Relaxed structures: amorphous SiO2/HfO2 with an oxide layer of 75% Mo and 25% Ra

Each slab has the added oxide between SiO2 below and HfO2 above. Learned potentials melted, quenched and relaxed it. DFT then relaxed only its middle, for up to 12 steps.

A slab (Hf24Mo6O116Ra2Si24), relaxed in r2SCAN:
172
Lattice="10.5 0 0 0 10.5 0 0 0 31" pbc="T T F"
O 9.89 1.242 5.411
O 2.17 0.05 5.452
O 4.675 0.869 5.477
O 7.197 1.579 5.654
O 4.207 8.718 5.814
O 5.341 3.475 5.932
Si 0.76 0.581 6.105
Si 3.661 10.243 6.082
Si 5.706 1.906 6.197
O 4.379 6.017 6.191
O 2.787 3.875 6.294
Si 8.631 1.666 6.404
Si 4.265 4.461 6.646
Si 4.683 7.5 6.804
O 0.191 9.733 6.811
O 1.183 1.843 7.03
O 8.65 3.185 6.994
O 0.354 4.46 6.962
O 6.298 7.531 7.066
Si 1.56 3.396 7.241
O 8.454 5.859 7.369
O 8.646 0.603 7.647
Si 9.352 4.511 7.597
O 3.704 10.429 7.707
O 5.608 1.663 7.814
O 8.622 8.437 7.95
Si 7.62 7.162 7.953
Si 9.533 9.768 7.954
O 3.813 7.754 8.16
O 4.452 4.374 8.271
Si 4.726 0.668 8.737
O 2.054 3.38 8.786
O 9.582 4.357 9.193
Si 3.214 4.362 9.39
O 6.957 6.705 9.363
O 5.559 9.895 9.401
O 10.35 9.967 9.362
O 2.684 5.882 9.549
Si 3.122 7.423 9.556
O 1.753 8.246 9.776
O 4.25 1.559 9.974
Si 1.099 9.602 10.343
O 2.303 0.178 10.565
Si 9.218 4.642 10.736
O 4.242 7.846 10.652
Si 5.342 9.047 10.787
O 3.469 3.943 10.921
Si 7.122 6.78 10.977
O 8.634 6.132 11.134
Si 3.634 0.787 11.272
O 6.739 8.351 11.299
O 8.143 3.575 11.379
O 0.14 4.32 11.455
O 0.555 9.461 11.85
O 4.659 10.133 11.796
O 6.087 5.918 11.891
O 0.567 1.673 12.245
O 3.488 1.855 12.461
Si 3.328 3.469 12.456
Si 0.415 3.241 12.63
Si 0.343 0.178 12.905
Si 8.003 3.294 12.979
O 9.258 0.119 13.184
O 1.875 3.729 13.198
O 7.313 1.863 13.3
O 4.483 4.244 13.254
Si 5.75 5.241 13.335
O 9.554 3.376 13.576
O 7.078 4.396 13.703
O 1.246 10.448 14.233
O 8.68 6.739 14.283
Mo 8.04 0.63 14.543
O 5.412 6.266 14.523
O 6.912 9.928 14.95
O 0.525 1.999 15.541
O 3.92 8.398 15.494
O 9.545 9.976 15.575
O 0.292 5.094 15.688
Mo 9.168 6.037 15.732
O 8.198 1.619 15.939
Mo 4.702 7.046 16.12
Mo 0.754 10.127 16.1
Mo 0.946 3.44 16.343
O 1.258 8.52 16.296
O 2.684 3.679 16.4
O 8.008 4.835 16.459
O 2.671 0.592 16.784
O 9.312 7.279 16.904
O 5.496 4.943 17.03
O 5.995 7.709 17.064
O 3.374 6.307 17.236
Si 6.945 4.737 17.73
Ra 7.9 9.73 17.653
O 0.31 0.021 17.84
O 0.45 3.268 17.988
Hf 3.825 4.387 18.041
O 5.081 10.297 18.103
Mo 3.535 0.573 18.318
O 4.221 2.464 18.314
O 6.954 3.308 18.435
Ra 1.005 6.814 18.715
O 7.271 5.87 18.825
O 2.575 9.676 19.058
O 2.392 4.492 19.525
O 2.102 1.545 19.766
O 4.921 4.873 19.868
O 10.05 8.707 19.873
O 7.176 1.085 19.98
O 10.061 4.784 19.986
O 7.284 8.452 20.01
Hf 0.714 10.34 20.038
O 10.004 1.49 20.054
Hf 5.959 2.757 20.074
O 4.755 8.313 20.143
O 4.642 1.075 20.234
Hf 0.751 3.197 20.221
Hf 6.097 6.723 20.238
Hf 6.014 9.987 20.602
O 2.373 6.686 21.171
O 7.505 3.281 21.307
Hf 3.417 4.916 21.42
Hf 8.61 1.383 21.53
Hf 8.821 8.371 21.489
Hf 3.227 1.439 21.612
Hf 8.861 4.931 21.551
O 7.513 6.471 21.564
Hf 3.358 8.345 21.597
O 2.176 10.066 21.553
O 2.154 3.225 21.751
O 4.71 3.08 21.86
O 7.508 10.082 21.944
O 10.02 10.199 21.937
O 9.999 3.115 22.007
O 4.789 6.527 21.997
O 9.962 6.683 22.032
O 4.71 10.034 22.123
O 8.845 1.368 23.65
O 3.595 1.37 23.656
O 3.604 4.863 23.655
O 8.855 4.857 23.651
O 3.597 8.373 23.659
O 8.849 8.367 23.652
O 0.882 4.865 23.844
O 6.132 4.865 23.843
O 0.873 1.368 23.85
O 6.123 1.366 23.852
O 0.875 8.367 23.851
O 6.124 8.368 23.853
Hf 5.011 3.117 24.139
Hf 10.261 3.117 24.136
Hf 5.015 6.614 24.14
Hf 10.266 6.613 24.135
Hf 5.008 10.118 24.145
Hf 10.26 10.118 24.137
Hf 2.344 1.368 25.241
Hf 7.596 1.366 25.237
Hf 2.348 4.865 25.238
Hf 7.599 4.862 25.235
Hf 2.346 8.367 25.241
Hf 7.599 8.365 25.237
O 3.639 3.117 25.613
O 8.889 3.112 25.61
O 3.643 6.616 25.609
O 8.894 6.611 25.603
O 3.637 10.122 25.617
O 8.889 10.117 25.607
O 1.197 3.12 25.665
O 6.449 3.118 25.665
O 1.202 6.614 25.664
O 6.455 6.613 25.665
O 1.197 10.117 25.664
O 6.449 10.116 25.667

A slab (Hf24Mo6O116Ra2Si24), relaxed in r2SCAN:
172
Lattice="10.5 0 0 0 10.5 0 0 0 31" pbc="T T F"
O 2.688 8.373 5.404
O 5.634 8.903 5.443
O 8.114 7.74 5.501
O 8.917 5.226 5.736
O 0.233 7.231 5.725
O 9.83 2.774 5.948
O 2.514 5.866 6.073
Si 4.132 8.754 6.105
O 1.936 1.716 6.224
O 7.098 3.295 6.152
Si 9.237 6.753 6.163
Si 7.04 8.724 6.247
Si 1.753 7.309 6.251
O 4.581 2.198 6.413
Si 8.638 3.799 6.449
O 4.945 4.82 6.394
O 7.721 10.191 6.467
O 3.812 10.216 6.713
O 10.269 0.332 6.82
Si 0.407 1.832 6.775
Si 5.612 3.394 6.817
Si 3.354 1.25 6.925
Si 3.883 5.871 6.969
O 4.424 7.41 6.993
Si 8.854 0.055 7.579
O 9.16 6.843 7.786
O 6.888 8.104 7.769
O 1.863 7.658 7.87
O 8.757 3.938 8.076
O 0.353 2.418 8.314
O 8.46 1.379 8.429
O 5.71 3.415 8.421
O 3.043 1.366 8.493
O 3.432 5.638 8.524
Si 8.254 7.881 8.641
O 9.001 9.326 8.624
Si 9.342 2.672 8.907
Si 2.546 6.866 9.148
Si 3.087 1.871 10.02
Si 5.373 3.627 9.952
O 1.393 6.034 9.986
O 8.137 7.248 10.096
O 3.799 3.328 10.178
O 3.247 7.853 10.224
O 9.223 2.898 10.492
O 5.739 5.092 10.526
O 6.217 2.374 10.595
O 1.642 1.995 10.712
O 4.073 0.868 10.862
Si 5.509 1.217 11.493
O 6.316 10.254 11.454
Si 1.133 5.728 11.568
Si 8.63 6.869 11.596
O 9.992 6.014 11.764
Si 3.274 7.79 11.887
Si 5.769 5.765 12.024
O 8.694 0.85 12.134
Si 9.036 2.476 12.053
O 1.606 4.241 12.062
Si 1.464 2.595 12.241
O 4.706 6.991 12.203
O 7.3 6.284 12.293
O 8.831 8.377 12.264
O 2.035 6.831 12.351
O 3.071 9.276 12.498
Mo 7.766 9.852 12.522
O 10.446 2.499 12.78
O 7.868 3.284 12.775
O 5.657 1.843 12.967
O 5.532 4.527 13.035
O 2.394 1.541 13.067
Si 6.386 3.214 13.503
Si 2.745 10.493 13.635
O 7.194 9.797 14.07
O 4.201 0.127 14.362
O 1.548 10.05 14.594
O 6.491 3.18 15.063
O 2.849 7.851 15.543
O 1.223 3.694 15.772
O 0.139 7.916 15.814
Mo 4.611 0.11 16.22
O 7.896 0.532 16.154
Mo 1.575 8.823 16.194
O 8.853 3.317 16.308
O 3.885 3.974 16.559
O 5.406 9.144 16.657
O 5.428 1.548 16.814
Mo 7.275 2.955 16.807
O 2.977 10.497 16.786
Mo 2.27 3.654 17.133
O 10.225 10.253 17.261
Ra 4.431 6.562 17.471
O 6.843 4.461 17.567
Ra 9.81 6.061 17.591
Mo 8.569 10.445 17.666
O 1.815 8.503 17.941
O 2.054 2.115 18.025
O 7.866 8.821 17.979
O 1.881 5.214 18.053
O 7.692 1.787 18.212
O 8.629 0.068 19.745
O 5.991 6.942 19.753
O 0.801 0.005 19.878
O 0.734 3.542 19.916
O 3.253 3.594 19.924
O 8.494 6.847 19.875
O 0.695 6.96 19.854
O 3.254 6.976 19.877
O 3.278 10.463 19.898
O 6.125 10.482 19.906
O 6.005 3.49 19.954
O 8.489 3.614 19.988
Hf 1.945 1.75 20.122
Hf 7.178 8.689 20.141
Hf 1.919 8.776 20.143
Hf 7.158 1.794 20.292
Hf 1.909 5.238 20.262
Hf 7.152 5.201 20.343
Hf 9.905 0.014 21.392
Hf 4.553 3.482 21.43
Hf 9.871 3.504 21.435
Hf 4.56 6.999 21.421
Hf 9.839 6.995 21.422
Hf 4.601 10.473 21.387
O 0.469 1.748 21.631
O 0.464 8.743 21.628
O 5.713 8.69 21.588
O 5.679 1.726 21.697
O 0.445 5.269 21.723
O 5.689 5.273 21.718
O 3.17 1.762 21.827
O 3.172 8.721 21.845
O 8.416 8.764 21.765
O 8.44 1.708 21.86
O 3.17 5.279 21.896
O 8.404 5.287 21.933
O 9.568 -0.001 23.547
O 4.314 3.507 23.545
O 9.565 3.499 23.547
O 4.32 6.999 23.545
O 9.569 7.002 23.545
O 4.319 10.497 23.548
O 1.792 0.001 23.743
O 7.042 0 23.739
O 1.789 3.5 23.742
O 7.039 3.501 23.741
O 1.795 7.002 23.737
O 7.044 7.002 23.744
Hf 2.905 1.751 24.032
Hf 8.156 1.751 24.031
Hf 2.908 5.252 24.029
Hf 8.156 5.251 24.031
Hf 2.911 8.752 24.031
Hf 8.161 8.751 24.032
Hf 5.576 -0.001 25.129
Hf 0.319 3.499 25.131
Hf 5.568 3.501 25.129
Hf 0.326 7.001 25.127
Hf 5.573 7 25.131
Hf 0.323 10.498 25.131
O 4.279 1.756 25.5
O 9.528 1.751 25.504
O 4.276 5.254 25.506
O 9.529 5.254 25.502
O 4.284 8.75 25.505
O 9.535 8.752 25.505
O 1.469 1.75 25.558
O 6.719 1.749 25.554
O 6.718 5.249 25.555
O 1.469 5.251 25.552
O 1.476 8.749 25.554
O 6.725 8.752 25.556

A slab (Hf24Mo6O116Ra2Si24), relaxed in r2SCAN:
172
Lattice="10.5 0 0 0 10.5 0 0 0 31" pbc="T T F"
O 8.064 9.692 5.336
O 6.904 7.275 5.577
O 8.141 2.042 5.777
O 1.685 6.778 5.847
O 1.143 9.414 5.841
O 9.667 7.594 5.851
O 4.306 6.373 5.973
Si 8.178 8.204 6.041
O 1.596 1.596 6.155
O 2.412 4.269 6.215
Si 8.206 0.493 6.331
Si 0.683 7.931 6.375
O 10.346 3.455 6.53
Si 2.838 5.842 6.501
Si 5.647 7.048 6.629
Si 0.858 0.258 6.723
O 9.749 0.4 6.845
Si 1.409 3.101 6.788
Si 8.802 3.103 6.854
O 8.108 4.556 7.029
O 6.993 0.261 7.426
O 5.395 8.51 7.359
O 7.948 8.412 7.662
O 6.148 6.028 7.778
O 0.767 7.976 8.005
O 2.857 6.079 8.095
Si 6.639 9.309 8.094
O 1.36 10.481 8.246
O 8.52 2.298 8.25
Si 7.375 5.182 8.346
O 1.627 2.932 8.375
O 8.534 6.197 9.01
Si 0.899 9.18 9.096
O 6.852 3.969 9.28
Si 7.508 2.512 9.528
O 6.214 1.569 9.634
Si 3.264 5.715 9.646
Si 8.649 7.696 9.638
O 9.8 8.821 9.585
O 6.271 9.371 9.575
Si 2.551 2.852 9.711
O 3.537 4.129 9.654
O 3.518 1.548 9.775
O 4.561 6.352 10.42
O 1.953 6.118 10.527
O 1.714 9.175 10.476
Si 4.915 1.317 10.596
O 7.656 7.893 10.809
O 8.397 2.473 10.86
O 1.576 2.969 10.988
Si 6.316 9.263 11.213
O 5.036 10.408 11.313
O 4.923 2.525 11.716
O 7.483 10.204 11.833
Si 4.818 6.746 12.023
Si 1.111 9.189 12.016
O 10.167 9.903 11.955
Si 1.916 6.371 12.149
O 5.575 8.143 12.098
Si 8.692 2.748 12.436
O 0.895 7.617 12.436
Si 1.138 3.413 12.492
O 10.034 3.61 12.546
O 3.326 6.959 12.63
Si 8.799 10.307 12.706
O 1.658 4.923 12.835
O 5.533 5.693 13.028
O 2.035 10.097 12.985
O 7.414 3.492 13.109
O 8.947 1.341 13.174
Mo 5.669 2.795 13.391
O 1.656 2.23 13.47
O 8.694 9.371 14.027
Si 1.887 0.765 14.142
O 5.892 1.276 14.057
O 4.497 3.627 14.326
O 0.548 0.341 15.007
Mo 5.455 5.794 15.031
O 3.136 0.782 15.144
O 6.409 7.188 15.367
Mo 9.826 9.542 15.484
O 3.906 6.125 15.693
O 10.481 7.986 15.681
O 6.259 4.553 16.027
O 10.387 2.991 16.063
O 5.032 2.135 16.671
O 5.167 9.643 16.83
O 8.802 9.987 16.755
Mo 3.672 10.492 16.847
O 2.462 9.283 17.022
O 7.806 2.898 17.26
Mo 9.643 2.928 17.589
Mo 5.991 3.083 17.73
Ra 1.47 6.663 17.651
Ra 7.231 8.032 18.007
O 10.173 1.431 18.35
O 3.599 0.912 18.358
O 5.1 4.507 18.411
O 10.155 4.451 18.374
O 9.825 7.939 18.429
O 6.054 2.142 19.262
O 8.637 2.892 20.124
O 3.336 6.492 20.07
O 8.602 9.949 20.11
O 8.595 6.213 20.164
O 0.647 6.32 20.227
O 5.877 6.524 20.237
O 3.361 9.676 20.234
O 5.864 9.698 20.164
O 3.741 2.915 20.318
Hf 9.859 8.157 20.342
O 0.624 9.881 20.255
Hf 4.479 0.933 20.352
O 0.723 2.876 20.367
Hf 4.512 4.816 20.442
Hf 9.921 1.082 20.505
Hf 9.874 4.609 20.577
Hf 4.546 8.109 20.752
Hf 7.361 2.81 21.741
Hf 2.131 2.87 21.744
Hf 7.309 6.333 21.702
Hf 7.273 9.877 21.665
Hf 1.94 6.394 21.759
O 8.335 8.108 21.817
Hf 1.953 9.823 21.752
O 3.137 1.054 21.876
O 5.894 4.456 21.906
O 3.137 4.718 21.939
O 8.453 1.117 22.002
O 5.88 1.199 21.967
O 8.425 4.551 22.074
O 0.64 1.078 22.198
O 0.629 4.658 22.218
O 0.614 8.094 22.163
O 3.143 8.06 22.163
O 5.875 8.133 22.261
O 1.765 2.857 23.848
O 1.769 6.352 23.848
O 1.765 9.85 23.847
O 7.02 2.853 23.856
O 7.02 6.347 23.852
O 7.014 9.856 23.854
O 4.49 2.853 24.041
O 4.493 6.353 24.049
O 9.742 6.356 24.044
O 4.489 9.855 24.049
O 9.735 9.853 24.039
O 9.741 2.857 24.052
Hf 0.35 1.103 24.328
Hf 5.605 1.105 24.339
Hf 0.356 4.607 24.333
Hf 5.607 4.602 24.335
Hf 0.354 8.107 24.329
Hf 5.603 8.104 24.336
Hf 3.017 2.852 25.432
Hf 8.269 2.854 25.442
Hf 3.017 6.352 25.435
Hf 8.27 6.353 25.437
Hf 3.014 9.853 25.434
Hf 8.268 9.852 25.436
O 1.718 1.103 25.8
O 6.971 1.107 25.815
O 1.719 4.608 25.81
O 6.972 4.603 25.814
O 1.722 8.105 25.804
O 6.974 8.103 25.806
O 4.159 1.107 25.86
O 9.413 1.099 25.856
O 4.162 4.599 25.855
O 9.415 4.608 25.86
O 4.163 8.102 25.86
O 9.416 8.106 25.857

A slab (Hf24Mo6O116Ra2Si24), relaxed in r2SCAN:
172
Lattice="10.5 0 0 0 10.5 0 0 0 31" pbc="T T F"
O 3.106 8.949 5.355
O 0.48 10.253 5.384
O 5.95 8.423 5.507
O 4.925 0.256 5.836
O 8.492 9.428 5.943
Si 4.584 9.181 6.033
O 8.967 1.576 6.085
Si 1.683 9.349 6.078
O 7.892 6.78 6.181
Si 9.61 0.079 6.263
Si 7.364 8.308 6.351
O 0.907 7.991 6.472
O 6.48 2.259 6.599
O 8.209 4.13 6.775
O 10.202 5.732 6.894
Si 5.309 1.259 7.04
Si 8.014 2.541 7.007
Si 8.597 5.654 7.125
O 3.987 2.076 7.409
O 2.145 10.183 7.39
Si 0.682 6.831 7.55
O 4.511 8.769 7.627
O 10.131 0.107 7.82
O 2.105 6.207 7.922
O 7.072 8.589 7.934
O 5.833 0.377 8.303
Si 1.116 0.447 8.383
O 1.533 2.036 8.368
O 8.243 2.182 8.579
Si 3.064 2.583 8.607
Si 5.747 9.278 8.573
O 3.358 4.165 8.674
O 8.265 6.064 8.675
O 0.012 7.313 8.955
Si 2.675 5.5 9.242
Si 9.22 6.775 9.787
O 1.308 10.315 9.834
O 3.495 1.986 10.031
O 3.636 6.571 10.021
Si 8.095 1.83 10.134
O 5.596 8.95 10.132
O 1.586 5.023 10.359
O 6.578 1.492 10.601
O 9.078 0.626 10.662
O 8.747 8.062 10.652
O 9.451 5.626 10.907
O 8.516 3.091 11.058
Si 1.702 9.888 11.32
O 2.034 8.291 11.364
Si 3.251 7.205 11.472
Si 3.249 1.958 11.626
Si 5.652 8.859 11.762
O 2.788 0.425 11.909
Si 1.852 4.732 11.946
Si 6.019 1.395 12.137
O 2.279 3.184 12.102
Si 9.534 0.307 12.208
O 4.343 8.064 12.248
Si 8.367 8.16 12.244
O 4.654 2.208 12.33
O 6.799 7.859 12.289
O 0.438 10.032 12.288
O 2.885 5.922 12.415
O 5.76 10.323 12.397
Si 9.549 5.516 12.516
Si 8.457 2.865 12.681
O 8.56 9.658 12.805
O 0.575 5.093 12.864
O 9.583 1.717 13.016
O 7.077 2.143 13.101
O 9.228 7.026 13.061
O 8.663 4.368 13.221
Ra 1.268 7.755 14.849
O 1.772 0.534 14.905
O 5.689 9.681 15.245
O 4.44 2.604 15.284
O 7.144 4.656 15.647
O 7.442 7.437 15.763
O 10.1 9.652 15.874
O 9.94 6.409 16.201
Mo 0.807 0.367 16.332
O 3.556 8.092 16.317
Mo 4.662 9.596 16.58
Mo 7.221 6.002 16.676
O 3.844 4.705 16.787
Mo 4.009 2.947 16.873
O 4.144 0.706 16.996
O 7.045 1.061 17.017
O 10.419 1.761 17.032
O 2.314 2.523 17.306
O 1.795 6.118 17.282
O 5.652 6.285 17.536
O 1.798 9.931 17.509
Mo 0.055 6.201 17.832
Hf 3.687 6.573 17.832
O 8.428 6.061 18.137
O 5.54 9.047 18.058
Ra 8.309 9.103 18.091
O 7.945 3.479 18.215
O 10.498 4.387 18.25
O 5.259 2.972 18.389
O 0.342 7.943 18.367
Mo 7.132 1.895 18.498
Hf 0.826 2.621 18.824
O 8.445 1.021 19.334
O 3.318 7.984 19.277
O 0.523 0.683 19.404
O 3.613 5.446 19.604
Hf 1.431 9.351 19.565
O 5.953 0.707 19.663
Hf 8.602 4.581 19.875
O 10.053 6.114 19.894
O 6.612 5.481 19.967
O 3.142 10.441 20.006
O 2.336 2.75 20.115
Hf 4.918 9.347 20.108
Hf 5.097 4.156 20.218
O 9.873 2.915 20.404
O 6.813 8.447 20.381
O 7.054 3.118 20.568
O 10.011 9.172 20.669
Hf 9.909 0.869 21.12
O 1.659 8.107 21.209
Hf 3.076 6.657 21.277
Hf 3.042 1.416 21.375
Hf 6.488 6.847 21.446
Hf 6.421 1.468 21.506
O 4.692 2.694 21.504
Hf 10.341 7.197 21.518
O 4.645 7.934 21.541
O 8.381 5.893 21.823
O 4.835 0.164 21.906
O 1.261 0.53 21.935
O 4.827 5.442 21.895
O 1.318 5.754 21.945
O 8.138 0.449 21.953
O 3.032 1.551 23.562
O 6.533 1.55 23.565
O 10.033 1.552 23.565
O 3.034 6.803 23.571
O 6.533 6.798 23.568
O 10.036 6.803 23.568
O 3.036 4.275 23.76
O 6.535 4.272 23.762
O 10.036 4.275 23.765
O 3.036 9.524 23.763
O 6.536 9.522 23.759
O 10.034 9.524 23.762
Hf 1.284 0.138 24.046
Hf 4.787 0.136 24.045
Hf 8.287 0.138 24.048
Hf 8.286 5.387 24.05
Hf 1.286 5.39 24.052
Hf 4.786 5.389 24.05
Hf 3.035 2.8 25.147
Hf 6.535 2.8 25.151
Hf 10.035 2.8 25.151
Hf 3.034 8.053 25.155
Hf 6.535 8.051 25.152
Hf 10.034 8.052 25.152
O 1.285 1.505 25.518
O 4.785 1.504 25.516
O 8.286 1.504 25.522
O 1.284 6.757 25.526
O 4.787 6.755 25.524
O 8.285 6.755 25.521
O 1.288 3.946 25.575
O 4.785 3.946 25.575
O 8.284 3.946 25.577
O 1.284 9.199 25.575
O 4.786 9.197 25.576
O 8.283 9.197 25.576

A slab (Hf24Mo6O116Ra2Si24), relaxed in r2SCAN:
172
Lattice="10.5 0 0 0 10.5 0 0 0 31" pbc="T T F"
O 5.563 3.87 5.381
O 8.309 4.967 5.396
O 2.836 3.386 5.616
O 0.028 6.51 5.655
O 0.514 9.245 5.771
O 0.252 3.848 5.879
O 1.137 1.319 6.073
Si 7.028 4.199 6.083
Si 9.777 5.136 6.117
O 6.629 0.207 6.276
O 9.182 0.542 6.295
O 7.637 2.713 6.292
Si 4.324 3.213 6.258
O 4.456 1.588 6.386
Si 1.472 2.885 6.352
O 4.326 9.26 6.435
Si 0.607 7.782 6.485
Si 0.201 0.11 6.606
Si 5.103 0.162 6.828
Si 7.81 1.194 6.791
O 2.194 7.564 6.803
O 6.644 5.121 7.378
Si 3.623 8.075 7.374
O 4.559 6.758 7.587
O 4.365 4.037 7.68
O 9.522 5.233 7.705
O 10.154 7.907 7.809
O 1.792 2.909 7.944
Si 5.218 5.362 8.146
O 0.399 10.289 8.228
O 5.194 0.178 8.435
O 7.838 1.337 8.393
O 3.38 8.829 8.8
Si 10.381 8.952 9.041
Si 9.456 4.695 9.219
O 8.021 3.984 9.449
Si 1.426 3.127 9.456
O 10.355 3.392 9.492
Si 7.539 2.421 9.614
Si 4.45 9.786 9.561
O 5.504 5.367 9.736
O 2.196 4.468 9.912
O 5.952 2.769 9.977
O 0.926 8.144 10.017
O 9.07 9.162 9.997
O 9.954 5.871 10.223
O 5.437 8.786 10.368
O 1.713 1.931 10.5
O 3.872 0.322 10.646
O 8.38 1.717 10.804
Si 5.511 4.15 10.832
Si 0.42 6.941 11.011
Si 2.497 4.773 11.478
O 4.088 4.457 11.593
Si 8.838 8.871 11.61
O 1.725 6.215 11.7
Si 5.727 8.597 11.948
O 7.331 8.448 12.018
Si 1.56 2.096 12.123
O 6.541 4.051 12.115
O 9.904 7.708 12.052
Si 4.18 0.663 12.2
Si 8.999 1.344 12.249
O 5.274 1.824 12.442
O 1.8 3.674 12.448
O 9.096 10.24 12.42
O 0.021 1.82 12.538
O 5.01 7.339 12.673
O 2.725 1.147 12.786
O 4.972 9.834 12.768
Si 6.459 2.738 13.08
O 7.898 1.998 13.257
O 2.436 8.569 13.787
Mo 3.834 7.649 14.16
O 5.982 3.033 14.606
O 3.238 6.097 14.588
O 6.303 5.695 15.455
O 4.514 8.363 15.653
O 8.048 7.861 15.941
O 4.885 0.753 16.212
Mo 5.994 2.091 16.209
O 0.087 0.88 16.278
Ra 0.479 8.539 16.258
O 2.341 2.848 16.499
O 7.546 1.335 16.584
Mo 7.314 6.444 16.634
O 2.487 0.115 17.014
O 0.89 5.765 17.007
O 8.71 5.302 17.096
Mo 1.389 1.578 17.207
Ra 3.721 5.483 17.277
O 5.568 3.164 17.475
Hf 4.104 9.507 17.482
O 10.346 3.092 17.587
O 2.816 8.063 17.845
O 6.149 6.823 17.928
Mo 10.348 4.775 18.017
O 6.125 9.451 18.047
O 9.29 9.232 18.115
Hf 7.784 10.452 18.183
O 1.48 1.693 19.055
O 1.46 4.462 19.331
O 7.297 1.612 19.457
O 3.943 9.781 19.49
O 7.113 4.215 19.609
O 9.554 5.14 19.588
O 0.736 7.113 19.616
O 4.494 1.87 19.724
O 7.974 7.151 19.741
O 4.397 4.291 19.781
O 4.335 7.171 19.849
O 0.878 9.605 19.816
Hf 6.191 8.048 19.991
Hf 2.47 8.197 19.983
Hf 2.729 3.028 20.09
Hf 9.644 8.342 20.077
O 7.792 9.655 20.063
Mo 6.037 2.947 20.196
O 9.706 1.542 21.068
Hf 0.706 5.539 21.149
Hf 4.311 0.283 21.247
Hf 8.093 5.569 21.169
Hf 0.832 0.428 21.281
Hf 4.296 5.705 21.302
Hf 8.017 0.639 21.374
O 2.572 1.516 21.436
O 6.195 6.538 21.401
O 2.475 6.684 21.414
O 6.135 1.563 21.605
O 9.641 6.856 21.593
O 5.792 9.339 21.6
O 5.95 4.008 21.745
O 2.549 4.19 21.713
O 2.667 9.45 21.71
O 9.599 4.276 21.819
O 9.62 9.572 21.754
O 0.818 0.099 23.37
O 4.323 0.097 23.369
O 7.821 0.101 23.37
O 0.827 5.35 23.383
O 4.326 5.349 23.383
O 7.829 5.354 23.389
O 0.822 2.823 23.575
O 4.325 2.822 23.572
O 7.824 2.826 23.578
O 0.827 8.07 23.567
O 4.325 8.068 23.568
O 7.826 8.072 23.576
Hf 2.575 9.186 23.85
Hf 2.574 3.938 23.863
Hf 6.074 3.94 23.869
Hf 9.575 3.941 23.871
Hf 6.074 9.186 23.854
Hf 9.576 9.188 23.852
Hf 0.821 1.348 24.958
Hf 4.323 1.348 24.957
Hf 7.822 1.348 24.959
Hf 0.828 6.603 24.965
Hf 4.325 6.602 24.966
Hf 7.828 6.605 24.972
O 2.573 0.055 25.321
O 6.071 0.053 25.326
O 9.57 0.053 25.327
O 2.578 5.306 25.338
O 6.076 5.307 25.344
O 9.583 5.307 25.347
O 2.572 2.496 25.387
O 6.071 2.495 25.391
O 9.572 2.494 25.392
O 6.074 7.75 25.387
O 2.576 7.751 25.386
O 9.579 7.751 25.385
